Relaxed surfaces of CoNbTe2 (P21/c)

Miller indices refer to the conventional cell with roughly a = 7.4 Å, b = 6.3 Å, c = 7.9 Å, beta = 92.5°. A slab's termination, or an adsorbate's site, needn't be the most stable one. Unless it was free, the lattice is the bulk crystal's, which may come from another functional.

A (100) slab (8 Co, 8 Nb and 16 Te atoms), relaxed in r2SCAN+rVV10:
32
Lattice="6.2912 0 0 0 7.8771 0 0 0 26.7947" pbc="T T F"
Te 1.586 2.097 7.386
Te 1.56 6.035 7.386
Te 4.751 3.899 8.04
Te 4.686 7.838 8.039
Co 2.212 0.15 8.901
Co 0.934 4.088 8.901
Nb 6.188 1.767 9.603
Nb 3.249 5.705 9.603
Nb 3.035 2.535 9.811
Nb 0.111 6.474 9.811
Co 4.09 0.218 10.524
Co 5.347 4.156 10.524
Te 1.612 0.396 11.362
Te 1.534 4.335 11.363
Te 4.732 2.206 12.031
Te 4.705 6.145 12.031
Te 1.586 2.279 14.763
Te 1.559 6.217 14.763
Te 4.679 0.15 15.432
Te 4.758 4.089 15.432
Co 2.202 0.329 16.271
Co 0.944 4.268 16.271
Nb 6.181 1.95 16.984
Nb 3.256 5.888 16.984
Nb 3.043 2.718 17.191
Nb 0.103 6.657 17.191
Co 4.079 0.397 17.894
Co 5.358 4.335 17.894
Te 1.605 0.586 18.755
Te 1.54 4.524 18.755
Te 4.731 2.388 19.409
Te 4.705 6.327 19.409
